Relaxed structures from a DFT study of Ni on Ge's site at the 90° Shockley partial in Ge (Fd-3m)

They can include metastable forms and reference structures, such as a clean host or a free molecule. Learned potentials proposed many of the starting structures, and made any amorphous part.

The defect in the dipole's cell (Ge575Ni, net moment 0.1 μB), relaxed in r2SCAN:
576
Lattice="19.6782 -19.7375 0.0104 21.9969 19.7375 -0.0297 0 0 16.0607" pbc="T T T"
Ge 20.494 -16.854 0.013
Ge 22.777 -16.016 0.013
Ge 15.713 -13.589 0.007
Ge 22.689 -13.555 0.009
Ge 18.033 -12.75 0.01
Ge 24.97 -12.686 0.006
Ge 11.004 -10.314 0.014
Ge 18.013 -10.279 0.008
Ge 24.95 -10.24 0.003
Ge 20.337 -9.454 0.006
Ge 20.378 -6.988 0.007
Ge 27.286 -6.971 -0.004
Ge 15.731 -6.165 0.002
Ge 22.704 -6.16 0.002
Ge 29.593 -6.161 0.018
Ge 8.615 -6.147 0.008
Ge 15.838 -3.692 0.003
Ge 22.822 -3.697 0.003
Ge 29.668 -3.706 0.028
Ge 3.829 -2.876 0.019
Ge 18.212 -2.881 0.002
Ge 25.157 -2.868 -0.008
Ge 18.53 -0.427 0.009
Ge 1.121 0.414 0.029
Ge 20.866 0.415 -0.011
Ge 35.478 2.774 -0.012
Ge 7.669 2.922 -0.005
Ge 21.156 2.869 0.001
Ge 14.357 3.021 0.016
Ge 30.618 3.548 -0.005
Ge 23.503 3.699 -0.001
Ge 37.783 3.677 -0.01
Ge 16.66 3.765 0.003
Ge 30.644 6.063 0.008
Ge 16.721 6.203 0.006
Ge 23.612 6.162 -0.002
Ge 32.986 6.912 -0.014
Ge 19.027 7.004 -0.001
Ge 25.954 6.971 -0.001
Ge 25.984 9.442 -0.003
Ge 12.156 9.468 -0.015
Ge 19.049 9.454 0.001
Ge 14.457 10.263 0.02
Ge 21.353 10.281 -0.007
Ge 28.318 10.256 0.006
Ge 14.43 12.698 0.049
Ge 21.316 12.74 -0.01
Ge 28.292 12.738 -0.006
Ge 16.722 13.505 -0.015
Ge 23.621 13.565 -0.012
Ge 23.521 16.027 -0.015
Ge 18.89 16.835 -0.019
Ge 31.955 -2.851 0.135
Ge 3.488 -0.411 0.082
Ge 7.948 0.451 0.073
Ge 13.926 0.642 0.275
Ge 32.607 -0.453 0.653
Ge 11.604 0.65 1.306
Ge 34.828 -0.63 1.792
Ge 11.039 3.004 1.843
Ge 12.199 -6.088 1.943
Ge 12.237 -3.58 1.875
Ge 24.353 0.407 1.939
Ge 8.713 7.075 1.938
Ge 17.025 -16.861 2.013
Ge 19.322 -16.022 2.02
Ge 19.221 -13.562 2.015
Ge 26.12 -13.52 1.998
Ge 14.492 -12.807 2.015
Ge 21.526 -12.734 2.013
Ge 14.497 -10.308 2.009
Ge 21.499 -10.273 2.01
Ge 28.378 -10.238 1.982
Ge 16.835 -9.469 2.018
Ge 30.691 -9.481 2.002
Ge 9.838 -9.445 2.022
Ge 23.803 -9.436 2.011
Ge 30.692 -7.059 2.007
Ge 16.877 -6.987 2.021
Ge 23.839 -6.982 2.01
Ge 9.845 -6.932 2.011
Ge 19.222 -6.171 2.016
Ge 26.149 -6.16 2.003
Ge 5.035 -3.686 2.032
Ge 19.336 -3.702 2.02
Ge 26.253 -3.705 2.004
Ge 35.239 -3.021 2.022
Ge 21.687 -2.874 2.007
Ge 28.565 -2.899 2.035
Ge 7.358 -2.827 2.042
Ge 14.681 -2.818 1.988
Ge 21.979 -0.418 1.991
Ge 28.844 -0.436 1.964
Ge 17.495 0.421 2.039
Ge 39.338 0.41 1.967
Ge 4.258 2.89 2.014
Ge 17.719 2.88 2.015
Ge 24.656 2.862 1.998
Ge 34.149 3.507 1.992
Ge 27.045 3.645 1.994
Ge 20.041 3.702 2.01
Ge 6.504 3.772 1.98
Ge 13.269 3.899 1.997
Ge 34.15 6.033 1.99
Ge 27.126 6.127 1.998
Ge 20.147 6.161 2.006
Ge 13.296 6.307 2.01
Ge 29.49 6.912 2.031
Ge 15.607 7.036 2.013
Ge 22.467 6.992 2.004
Ge 29.507 9.421 2.011
Ge 15.61 9.466 2.022
Ge 22.501 9.456 2.003
Ge 17.906 10.277 2.008
Ge 24.823 10.28 2.001
Ge 17.866 12.721 2.006
Ge 24.797 12.748 1.999
Ge 20.153 13.556 1.999
Ge 27.118 13.58 2.001
Ge 20.048 16.009 1.988
Ge 22.328 16.849 1.989
Ge 21.996 19.311 1.992
Ge 32.973 -6.244 2.086
Ge 32.956 -3.81 2.134
Ge 15.179 -0.385 2.085
Ge 4.665 0.436 2.088
Ge 31.686 2.753 2.097
Ge 7.079 -0.354 2.197
Ge 31.145 0.329 2.435
Ge 11.742 -0.356 3.609
Ge 11.133 -2.766 3.91
Ge 38.195 -0.435 3.949
Ge 27.681 0.378 3.94
Ge 35.802 0.357 3.851
Ge 9.883 3.858 3.864
Ge 9.869 6.283 3.922
Ge 20.5 -16.85 4.028
Ge 22.781 -16.011 4.031
Ge 15.72 -13.586 4.018
Ge 22.682 -13.557 4.022
Ge 18.04 -12.753 4.022
Ge 24.971 -12.726 4.016
Ge 11.005 -10.31 4.026
Ge 18.018 -10.284 4.02
Ge 24.937 -10.279 4.015
Ge 20.34 -9.46 4.018
Ge 27.23 -9.459 3.998
Ge 13.333 -9.435 4.007
Ge 20.379 -6.996 4.018
Ge 27.239 -7.03 4.009
Ge 13.353 -6.928 3.985
Ge 29.549 -6.294 4.011
Ge 22.699 -6.164 4.016
Ge 8.685 -6.058 4.03
Ge 15.715 -6.134 4.026
Ge 29.579 -3.887 4.023
Ge 36.344 -3.782 4.047
Ge 15.794 -3.65 4.034
Ge 22.811 -3.705 4.013
Ge 8.672 -3.534 4.023
Ge 3.801 -2.885 4.029
Ge 18.19 -2.865 4.029
Ge 25.133 -2.88 4.007
Ge 3.465 -0.42 4.034
Ge 25.365 -0.422 3.987
Ge 1.134 0.423 4.006
Ge 20.878 0.414 4.033
Ge 28.164 2.815 4.037
Ge 35.48 2.824 3.976
Ge 14.292 2.91 3.982
Ge 21.164 2.871 4.016
Ge 7.616 3.02 4.014
Ge 16.605 3.71 4.018
Ge 23.51 3.698 4.004
Ge 37.801 3.682 3.987
Ge 16.698 6.165 4.018
Ge 23.621 6.167 4.007
Ge 32.995 6.917 4.007
Ge 19.01 6.979 4.013
Ge 25.965 6.982 4.001
Ge 12.158 7.076 4.014
Ge 19.039 9.432 4.01
Ge 12.152 9.497 4.019
Ge 26.002 9.462 4.003
Ge 14.465 10.256 4.034
Ge 21.342 10.269 4.011
Ge 28.341 10.295 4.009
Ge 21.308 12.729 4.006
Ge 28.339 12.794 4.003
Ge 16.727 13.516 4.028
Ge 23.61 13.555 4.004
Ge 23.503 16.015 3.996
Ge 18.907 16.847 4.001
Ge 18.506 -0.411 4.087
Ge 14.037 0.446 4.066
Ge 30.605 3.572 4.138
Ge 30.64 6.078 4.075
Ge 14.448 12.681 4.059
Ge 31.81 -2.99 4.174
Ge 8.044 0.63 4.3
Ge 31.233 -0.645 4.733
Ge 10.357 0.641 5.341
Ge 28.919 -0.638 5.767
Ge 10.919 2.984 5.872
Ge 17.008 -16.864 6.033
Ge 19.311 -16.03 6.037
Ge 19.215 -13.568 6.034
Ge 26.116 -13.507 6.039
Ge 14.547 -12.747 6.027
Ge 21.521 -12.743 6.032
Ge 14.524 -10.267 6.014
Ge 21.488 -10.283 6.03
Ge 28.383 -10.253 6.001
Ge 23.792 -9.456 6.022
Ge 30.684 -9.456 6.035
Ge 9.838 -9.447 6.036
Ge 16.857 -9.45 6.026
Ge 16.892 -6.979 6.023
Ge 23.818 -7.006 6.025
Ge 30.682 -7.033 6.042
Ge 9.846 -6.94 6.034
Ge 19.234 -6.168 6.025
Ge 26.123 -6.201 6.017
Ge 12.194 -6.093 6.01
Ge 26.188 -3.763 6.021
Ge 5.016 -3.706 6.027
Ge 19.349 -3.705 6.025
Ge 12.225 -3.589 5.985
Ge 28.49 -3.018 6.007
Ge 21.696 -2.874 6.023
Ge 35.178 -2.923 6.025
Ge 7.319 -2.821 6.02
Ge 34.91 -0.45 5.954
Ge 21.991 -0.42 6.034
Ge 24.323 0.423 6.014
Ge 39.36 0.411 5.954
Ge 4.26 2.901 6.029
Ge 17.704 2.873 6.029
Ge 24.634 2.878 6.022
Ge 13.23 3.745 5.999
Ge 20.036 3.694 6.022
Ge 27.005 3.687 6.019
Ge 34.311 3.66 6.023
Ge 6.513 3.793 6.043
Ge 34.224 6.137 6.013
Ge 13.265 6.193 6.007
Ge 20.144 6.157 6.02
Ge 27.108 6.158 6.019
Ge 15.573 6.991 6.025
Ge 22.467 6.982 6.016
Ge 29.461 6.969 6.045
Ge 8.727 7.051 5.957
Ge 15.595 9.432 6.037
Ge 22.5 9.447 6.016
Ge 29.496 9.456 6.025
Ge 17.9 10.241 6.02
Ge 24.822 10.268 6.013
Ge 17.876 12.683 6.017
Ge 24.79 12.737 6.009
Ge 20.153 13.554 6.013
Ge 27.109 13.563 6.01
Ge 20.064 16.014 6.009
Ge 22.344 16.852 6.009
Ge 22.04 19.32 5.99
Ge 32.984 -6.265 6.079
Ge 32.959 -3.844 6.129
Ge 14.639 -2.816 6.068
Ge 6.796 -0.382 6.13
Ge 4.489 0.431 6.07
Ge 17.328 0.427 6.099
Ge 31.985 2.8 6.128
Ge 14.9 -0.347 6.205
Ge 32.632 0.388 6.416
Ge 10.226 -0.389 7.621
Ge 10.855 -2.803 7.917
Ge 27.937 0.352 7.856
Ge 36.033 0.375 7.942
Ge 9.886 3.844 7.913
Ge 20.492 -16.855 8.049
Ge 22.776 -16.018 8.046
Ge 15.726 -13.57 8.043
Ge 22.686 -13.558 8.041
Ge 18.044 -12.741 8.044
Ge 24.967 -12.691 8.038
Ge 11.007 -10.301 8.046
Ge 18.017 -10.271 8.04
Ge 24.945 -10.246 8.034
Ge 13.344 -9.458 8.025
Ge 20.34 -9.451 8.038
Ge 27.247 -9.428 8.009
Ge 13.38 -6.968 8.002
Ge 20.377 -6.986 8.039
Ge 27.273 -6.986 8.025
Ge 15.734 -6.161 8.034
Ge 22.702 -6.16 8.035
Ge 29.58 -6.185 8.045
Ge 8.616 -6.146 8.039
Ge 36.331 -3.798 8.004
Ge 8.531 -3.667 8.028
Ge 15.84 -3.69 8.035
Ge 22.814 -3.697 8.037
Ge 18.215 -2.879 8.035
Ge 25.145 -2.872 8.027
Ge 18.534 -0.426 8.045
Ge 25.521 -0.424 7.961
Ge 38.337 -0.436 7.99
Ge 20.872 0.414 8.029
Ge 28.205 2.822 7.985
Ge 35.512 2.815 8.039
Ge 7.668 2.921 8.026
Ge 21.154 2.869 8.033
Ge 14.356 3.021 8.047
Ge 23.499 3.699 8.031
Ge 37.816 3.699 8.028
Ge 16.659 3.766 8.034
Ge 30.644 6.096 8.033
Ge 16.72 6.204 8.035
Ge 23.61 6.163 8.029
Ge 9.861 6.268 7.967
Ge 32.996 6.93 8.02
Ge 12.161 7.043 8.01
Ge 19.028 7.003 8.03
Ge 25.951 6.975 8.029
Ge 25.983 9.446 8.026
Ge 12.157 9.466 8.017
Ge 19.05 9.451 8.032
Ge 14.461 10.252 8.047
Ge 21.353 10.281 8.024
Ge 28.316 10.262 8.037
Ge 21.317 12.74 8.022
Ge 28.292 12.741 8.024
Ge 16.727 13.504 8.012
Ge 23.622 13.565 8.021
Ge 23.523 16.028 8.02
Ge 18.901 16.833 8.012
Ge 29.62 -3.739 8.052
Ge 3.83 -2.876 8.053
Ge 3.486 -0.411 8.12
Ge 1.117 0.414 8.074
Ge 7.947 0.451 8.103
Ge 30.617 3.598 8.054
Ge 14.44 12.683 8.074
Ge 31.934 -2.99 8.172
Ge 13.927 0.642 8.306
Ge 32.504 -0.646 8.672
Ge 11.604 0.65 9.335
Ge 34.786 -0.635 9.771
Ge 12.237 -3.58 9.907
Ge 11.039 3.004 9.873
Ge 26.12 -13.52 10.03
Ge 21.526 -12.734 10.047
Ge 14.498 -10.306 10.042
Ge 21.499 -10.273 10.043
Ge 28.376 -10.24 10.013
Ge 30.689 -9.484 10.034
Ge 23.803 -9.435 10.043
Ge 30.687 -7.061 10.041
Ge 23.839 -6.981 10.042
Ge 9.846 -6.932 10.043
Ge 19.223 -6.17 10.05
Ge 26.149 -6.159 10.033
Ge 12.2 -6.087 9.975
Ge 26.252 -3.705 10.036
Ge 35.231 -3.026 10.028
Ge 21.69 -2.873 10.046
Ge 14.681 -2.818 10.02
Ge 21.993 -0.417 10.034
Ge 28.814 -0.436 9.984
Ge 24.374 0.406 9.99
Ge 39.328 0.407 10.042
Ge 4.258 2.89 10.046
Ge 17.718 2.881 10.046
Ge 24.661 2.863 10.025
Ge 34.156 3.515 10.037
Ge 27.049 3.648 10.02
Ge 20.041 3.702 10.043
Ge 6.504 3.772 10.011
Ge 13.269 3.899 10.028
Ge 34.151 6.039 10.025
Ge 27.127 6.13 10.024
Ge 20.148 6.161 10.038
Ge 13.296 6.307 10.041
Ge 15.607 7.036 10.045
Ge 22.467 6.992 10.036
Ge 8.713 7.073 9.97
Ge 29.506 9.425 10.041
Ge 22.502 9.456 10.035
Ge 17.906 10.277 10.038
Ge 24.823 10.279 10.033
Ge 17.866 12.721 10.036
Ge 24.797 12.748 10.031
Ge 20.152 13.556 10.031
Ge 27.118 13.58 10.033
Ge 20.047 16.009 10.025
Ge 22.327 16.848 10.026
Ge 21.991 19.31 10.044
Ge 17.025 -16.864 10.06
Ge 19.322 -16.022 10.058
Ge 19.221 -13.562 10.051
Ge 14.494 -12.805 10.05
Ge 16.836 -9.468 10.051
Ge 9.839 -9.444 10.056
Ge 16.878 -6.986 10.054
Ge 32.981 -6.29 10.118
Ge 5.035 -3.687 10.066
Ge 19.338 -3.7 10.055
Ge 28.564 -2.897 10.068
Ge 7.358 -2.827 10.074
Ge 15.18 -0.384 10.117
Ge 4.668 0.436 10.121
Ge 17.495 0.422 10.072
Ge 31.686 2.787 10.132
Ge 29.488 6.921 10.063
Ge 15.611 9.465 10.055
Ge 32.972 -3.871 10.174
Ge 7.082 -0.354 10.228
Ge 31.108 0.37 10.357
Ge 11.742 -0.356 11.639
Ge 11.132 -2.766 11.941
Ge 35.649 0.294 11.947
Ge 9.884 3.857 11.895
Ge 24.976 -12.718 12.048
Ge 24.945 -10.268 12.046
Ge 13.329 -9.44 12.041
Ge 27.24 -9.443 12.028
Ge 27.257 -7.007 12.039
Ge 13.352 -6.932 12.017
Ge 29.567 -6.256 12.045
Ge 22.703 -6.161 12.049
Ge 22.823 -3.702 12.048
Ge 25.15 -2.875 12.045
Ge 25.42 -0.421 12.035
Ge 38.111 -0.446 11.996
Ge 1.142 0.423 12.044
Ge 27.757 0.384 12.015
Ge 35.443 2.779 12.031
Ge 14.292 2.911 12.013
Ge 21.168 2.871 12.046
Ge 7.617 3.02 12.045
Ge 16.605 3.712 12.049
Ge 23.516 3.696 12.035
Ge 37.769 3.656 12.023
Ge 23.624 6.166 12.037
Ge 9.869 6.283 11.954
Ge 32.987 6.905 12.045
Ge 19.009 6.981 12.044
Ge 25.969 6.979 12.032
Ge 12.157 7.076 12.045
Ge 19.038 9.434 12.042
Ge 26.003 9.459 12.034
Ge 21.342 10.269 12.042
Ge 28.342 10.292 12.042
Ge 21.307 12.728 12.038
Ge 28.34 12.79 12.035
Ge 23.61 13.553 12.035
Ge 23.502 16.012 12.03
Ge 18.893 16.847 12.032
Ge 20.503 -16.85 12.063
Ge 22.784 -16.007 12.063
Ge 15.704 -13.608 12.054
Ge 22.686 -13.553 12.054
Ge 18.027 -12.763 12.055
Ge 11.004 -10.318 12.059
Ge 18.013 -10.293 12.053
Ge 20.337 -9.463 12.051
Ge 20.381 -6.998 12.051
Ge 8.685 -6.059 12.061
Ge 15.713 -6.136 12.058
Ge 29.623 -3.833 12.058
Ge 36.329 -3.779 12.071
Ge 15.793 -3.652 12.066
Ge 8.672 -3.535 12.054
Ge 3.8 -2.887 12.062
Ge 18.188 -2.865 12.062
Ge 3.47 -0.421 12.067
Ge 18.507 -0.41 12.12
Ge 14.035 0.447 12.096
Ge 20.882 0.414 12.068
Ge 28.179 2.831 12.057
Ge 30.636 6.068 12.098
Ge 16.698 6.167 12.051
Ge 12.151 9.497 12.051
Ge 14.465 10.249 12.071
Ge 14.445 12.674 12.104
Ge 16.719 13.518 12.053
Ge 31.867 -2.947 12.177
Ge 30.61 3.564 12.207
Ge 8.048 0.631 12.331
Ge 31.533 -0.498 12.636
Ge 10.359 0.641 13.373
Ge 29.121 -0.57 13.82
Ge 10.92 2.984 13.903
Ge 14.507 -10.298 14.044
Ge 28.382 -10.25 14.031
Ge 26.147 -6.171 14.049
Ge 12.192 -6.096 14.04
Ge 12.223 -3.591 14.015
Ge 28.557 -2.949 14.047
Ge 7.32 -2.822 14.05
Ge 34.597 -0.519 14.032
Ge 24.342 0.419 14.047
Ge 39.335 0.4 13.972
Ge 13.23 3.746 14.029
Ge 27.013 3.68 14.049
Ge 34.18 6.055 14.045
Ge 13.265 6.193 14.037
Ge 22.469 6.982 14.046
Ge 8.727 7.052 13.988
Ge 22.501 9.446 14.046
Ge 24.823 10.265 14.044
Ge 17.869 12.689 14.047
Ge 24.791 12.734 14.04
Ge 20.149 13.554 14.044
Ge 27.11 13.561 14.041
Ge 20.052 16.012 14.04
Ge 22.335 16.85 14.038
Ge 22.026 19.318 14.012
Ge 16.997 -16.874 14.063
Ge 19.303 -16.034 14.066
Ge 19.213 -13.571 14.064
Ge 26.117 -13.505 14.069
Ge 14.507 -12.791 14.058
Ge 21.52 -12.74 14.062
Ge 21.494 -10.279 14.06
Ge 9.837 -9.453 14.067
Ge 16.842 -9.467 14.056
Ge 30.68 -9.454 14.065
Ge 23.8 -9.444 14.053
Ge 16.886 -6.991 14.053
Ge 23.837 -6.99 14.056
Ge 30.678 -7.029 14.075
Ge 9.845 -6.944 14.064
Ge 32.969 -6.254 14.114
Ge 19.229 -6.174 14.055
Ge 5.017 -3.708 14.058
Ge 19.348 -3.709 14.055
Ge 26.243 -3.725 14.052
Ge 21.698 -2.875 14.054
Ge 35.172 -2.935 14.059
Ge 14.636 -2.817 14.098
Ge 22.003 -0.421 14.065
Ge 4.497 0.432 14.099
Ge 17.324 0.427 14.128
Ge 31.88 2.516 14.144
Ge 4.263 2.902 14.059
Ge 17.706 2.874 14.059
Ge 24.642 2.875 14.052
Ge 34.195 3.542 14.058
Ge 20.038 3.695 14.051
Ge 6.515 3.795 14.073
Ge 20.145 6.158 14.051
Ge 27.112 6.152 14.05
Ge 15.573 6.992 14.059
Ge 29.468 6.952 14.078
Ge 15.593 9.434 14.074
Ge 29.498 9.444 14.057
Ge 17.897 10.246 14.05
Ge 32.945 -3.829 14.172
Ge 6.801 -0.382 14.16
Ge 14.897 -0.348 14.234
Ni 32.459 0.278 14.523
Ge 10.227 -0.389 15.652
Ge 10.856 -2.803 15.947
Ge 35.952 0.33 15.919
Ge 27.981 0.354 15.884
Ge 9.886 3.845 15.943
Ge 27.252 -9.417 16.039
Ge 13.377 -6.974 16.03
Ge 36.319 -3.8 16.044
Ge 25.549 -0.424 15.993
Ge 38.289 -0.439 15.992
Ge 28.205 2.823 16.027
Ge 9.861 6.269 15.996
Ge 12.161 7.044 16.039
Ge 13.338 -9.467 16.053
Ge 8.531 -3.667 16.058
